Relaxed surfaces of Sc5Hf6N12 (C2/m)

Miller indices refer to the conventional cell with roughly a = 9.0 Å, b = 9.0 Å, c = 7.1 Å, beta = 108.6°. A slab's termination, or an adsorbate's site, needn't be the most stable one. Unless it was free, the lattice is the bulk crystal's, which may come from another functional.

A (001) slab (12 Hf, 24 N and 10 Sc atoms), relaxed in r2SCAN:
46
Lattice="6.3733 0 0 0.0313 6.3733 0 0 0 26.3918" pbc="T T F"
N 6.375 6.344 7.421
N 3.222 3.206 7.589
Sc 1.584 1.577 7.74
N 6.374 3.197 7.661
N 3.228 6.359 7.661
Hf 4.828 1.55 7.771
Hf 1.573 4.821 7.771
Hf 4.812 4.789 7.759
N 4.744 1.634 9.804
N 1.658 4.735 9.804
N 4.734 4.711 9.772
Sc 3.173 0.011 9.881
N 1.673 1.665 9.863
Sc 0.027 3.172 9.881
Sc 3.198 3.182 9.881
Hf 1.57 1.562 12.028
Hf 4.829 1.558 12.043
Hf 1.582 4.821 12.043
Sc 4.846 4.822 11.99
N 3.184 0.009 12.073
N 0.025 3.183 12.073
N 3.191 3.175 12.091
N 0.025 0.025 12.176
N 4.788 4.765 14.216
N 1.622 1.614 14.301
N 4.788 1.606 14.318
Hf 6.357 3.232 14.349
N 1.63 4.78 14.318
Hf 3.263 6.342 14.349
Hf 3.243 3.227 14.364
Sc 6.372 6.341 14.402
Sc 1.615 1.607 16.511
Sc 4.786 1.617 16.511
N 3.14 3.125 16.529
Sc 1.641 4.778 16.511
N 0.079 0.079 16.62
N 3.156 0.054 16.588
N 0.07 3.155 16.588
Hf 0.001 0.001 18.633
Hf 6.358 3.24 18.62
Hf 3.271 6.342 18.62
N 4.812 1.593 18.731
Sc 3.229 3.213 18.651
N 1.616 4.804 18.731
N 1.592 1.584 18.803
N 4.842 4.819 18.97

A (001) slab with H added as an adsorbate (1 H, 12 Hf, 24 N and 10 Sc atoms), relaxed in r2SCAN with the first 23 atoms held:
47
Lattice="6.3733 0 0 0.0313 6.3733 0 0 0 26.3918" pbc="T T F"
N 6.375 6.344 6.171
N 3.222 3.206 6.339
N 6.374 3.197 6.411
N 3.228 6.359 6.411
Hf 4.828 1.55 6.521
Sc 1.584 1.577 6.49
Hf 1.573 4.821 6.521
Hf 4.812 4.789 6.509
N 4.734 4.711 8.522
Sc 3.173 0.011 8.631
N 4.744 1.634 8.554
N 1.673 1.665 8.613
Sc 0.027 3.172 8.631
Sc 3.198 3.182 8.631
N 1.658 4.735 8.554
Sc 4.846 4.822 10.74
N 3.184 0.009 10.823
Hf 1.57 1.562 10.778
Hf 4.829 1.558 10.793
N 0.025 3.183 10.823
N 3.191 3.175 10.841
Hf 1.582 4.821 10.793
N 0.025 0.025 10.926
N 1.621 1.613 13.045
N 4.787 4.764 12.967
N 4.789 1.603 13.063
Hf 3.245 3.229 13.1
Hf 6.363 3.226 13.091
N 1.627 4.782 13.063
Hf 3.257 6.347 13.091
Sc 6.368 6.336 13.142
Sc 1.616 1.608 15.218
Sc 4.781 1.623 15.254
N 3.146 3.131 15.296
Sc 1.646 4.773 15.254
N 3.159 0.05 15.359
N 0.068 0.068 15.387
N 0.065 3.159 15.359
Hf 0.03 0.03 17.369
Hf 3.179 0.035 17.363
Hf 0.051 3.178 17.363
Sc 3.204 3.188 17.374
N 4.817 1.595 17.511
N 1.618 4.809 17.511
N 1.594 1.587 17.553
N 4.837 4.813 17.931
H 4.807 4.783 18.961

A (001) slab with H added as an adsorbate (1 H, 12 Hf, 24 N and 10 Sc atoms), relaxed in r2SCAN with the first 23 atoms held:
47
Lattice="6.3733 0 0 0.0313 6.3733 0 0 0 26.3918" pbc="T T F"
N 6.375 6.344 6.171
N 3.222 3.206 6.339
N 6.374 3.197 6.411
N 3.228 6.359 6.411
Hf 4.828 1.55 6.521
Sc 1.584 1.577 6.49
Hf 1.573 4.821 6.521
Hf 4.812 4.789 6.509
N 4.734 4.711 8.522
Sc 3.173 0.011 8.631
N 4.744 1.634 8.554
N 1.673 1.665 8.613
Sc 0.027 3.172 8.631
Sc 3.198 3.182 8.631
N 1.658 4.735 8.554
Sc 4.846 4.822 10.74
N 3.184 0.009 10.823
Hf 1.57 1.562 10.778
Hf 4.829 1.558 10.793
N 0.025 3.183 10.823
N 3.191 3.175 10.841
Hf 1.582 4.821 10.793
N 0.025 0.025 10.926
N 1.63 1.609 13.037
N 4.784 4.767 12.954
N 4.784 1.61 13.077
Hf 3.238 3.227 13.131
Hf 6.357 3.231 13.128
N 1.629 4.781 13.076
Hf 3.261 6.343 13.138
Sc 6.371 6.346 13.165
N 3.157 0.051 15.302
Sc 1.596 1.625 15.301
Sc 4.82 1.669 15.288
N 0.088 3.138 15.271
N 3.135 3.133 15.283
Sc 1.582 4.745 15.285
N 0.069 0.084 15.379
Hf 3.269 6.335 17.34
Hf 0.015 0.019 17.404
Sc 3.202 3.189 17.438
N 1.654 1.512 17.496
N 4.804 1.593 17.47
N 1.612 4.81 17.465
Hf 6.318 3.278 17.634
N 4.843 4.819 17.71
H 0.243 3.02 19.472
